Relaxed structures from a DFT study of these cases:
- Mg in place of one Ti atom 1.3 Å below the Al-terminated γ-TiAl(110) surface; indices of the four-atom cell
- Mg in place of one Ti atom 4.2 Å below the Al-terminated γ-TiAl(110) surface; indices of the four-atom cell

They can include metastable forms, forms that only their symmetry keeps from distorting, and reference structures, such as a clean host or a free molecule. Many lattices were held, and may come from another functional. Learned potentials proposed many of the starting structures, and made any amorphous part.

A slab (30 Al, 1 Mg and 23 Ti atoms), relaxed in rev-vdW-DF2 with the first 18 atoms held:
54
Lattice="8.5959 0 0 -2.7507 7.9604 0 0 0 24.7" pbc="T T F"
Al 4.298 0 5.5
Al -0.459 1.327 5.5
Al 3.381 2.654 5.5
Al -1.375 3.98 5.5
Al 2.464 5.307 5.5
Al -2.292 6.634 5.5
Ti 1.92 0.663 6.904
Ti 5.759 1.99 6.904
Ti 1.003 3.317 6.904
Ti 4.842 4.644 6.904
Ti 0.086 5.97 6.904
Ti 3.925 7.297 6.904
Al 4.298 0 8.307
Al -0.459 1.327 8.307
Al 3.381 2.654 8.307
Al -1.375 3.98 8.307
Al 2.464 5.307 8.307
Al -2.292 6.634 8.307
Ti 1.921 0.662 9.72
Ti 5.766 1.991 9.736
Ti 1.003 3.317 9.738
Ti 4.835 4.642 9.736
Ti 0.084 5.971 9.72
Ti 3.925 7.297 9.721
Al 4.294 0.003 11.112
Al -0.448 1.333 11.119
Al 3.374 2.647 11.124
Al -1.369 3.986 11.124
Al 2.453 5.301 11.118
Al -2.289 6.63 11.112
Ti 1.91 0.657 12.499
Ti 5.795 1.998 12.507
Ti 4.806 4.635 12.507
Ti 0.095 5.975 12.499
Ti 3.925 7.297 12.471
Ti 1.003 3.316 12.567
Al -0.453 1.318 13.939
Al 3.378 2.644 13.937
Al -1.373 3.99 13.937
Al 2.457 5.315 13.939
Al -2.285 6.638 13.905
Al 1.539 7.956 13.905
Ti 5.69 1.967 15.297
Ti 4.91 4.667 15.297
Ti 3.925 7.297 15.269
Ti 1.932 0.651 15.358
Ti 0.073 5.983 15.359
Mg 1.002 3.317 15.694
Al 7.984 1.262 16.699
Al 3.535 2.714 16.716
Al 7.064 3.921 16.717
Al 2.615 5.373 16.699
Al 6.289 6.646 16.656
Al 1.561 7.949 16.656

A slab (30 Al, 1 Mg and 23 Ti atoms), relaxed in rev-vdW-DF2 with the first 18 atoms held:
54
Lattice="8.5959 0 0 -2.7507 7.9604 0 0 0 24.7" pbc="T T F"
Al 4.298 0 5.5
Al -0.459 1.327 5.5
Al 3.381 2.654 5.5
Al -1.375 3.98 5.5
Al 2.464 5.307 5.5
Al -2.292 6.634 5.5
Ti 1.92 0.663 6.904
Ti 5.759 1.99 6.904
Ti 1.003 3.317 6.904
Ti 4.842 4.644 6.904
Ti 0.086 5.97 6.904
Ti 3.925 7.297 6.904
Al 4.298 0 8.307
Al -0.459 1.327 8.307
Al 3.381 2.654 8.307
Al -1.375 3.98 8.307
Al 2.464 5.307 8.307
Al -2.292 6.634 8.307
Ti 1.949 0.667 9.736
Ti 5.759 1.99 9.744
Ti 0.973 3.312 9.736
Ti 4.852 4.652 9.726
Ti 0.086 5.97 9.718
Ti 3.916 7.289 9.726
Al -0.437 1.324 11.108
Al 3.359 2.655 11.108
Al -1.361 4.001 11.119
Al 2.466 5.313 11.121
Al 6.301 6.627 11.121
Al 1.532 7.938 11.119
Ti 1.851 0.644 12.519
Mg 5.758 1.989 12.542
Ti 1.069 3.334 12.519
Ti 4.823 4.629 12.519
Ti 0.085 5.97 12.527
Ti 3.943 7.31 12.519
Al -0.43 1.325 13.967
Al 3.35 2.652 13.966
Al -1.358 4.006 13.958
Al 2.464 5.314 13.955
Al 6.301 6.624 13.956
Al 1.528 7.931 13.958
Ti 1.947 0.66 15.376
Ti 5.757 1.987 15.378
Ti 0.973 3.314 15.376
Ti 4.842 4.648 15.381
Ti 0.084 5.968 15.41
Ti 3.922 7.287 15.381
Al 4.307 0 16.695
Al 8.132 1.316 16.69
Al 3.381 2.657 16.689
Al 7.209 3.973 16.695
Al 2.459 5.296 16.694
Al -2.293 6.638 16.695
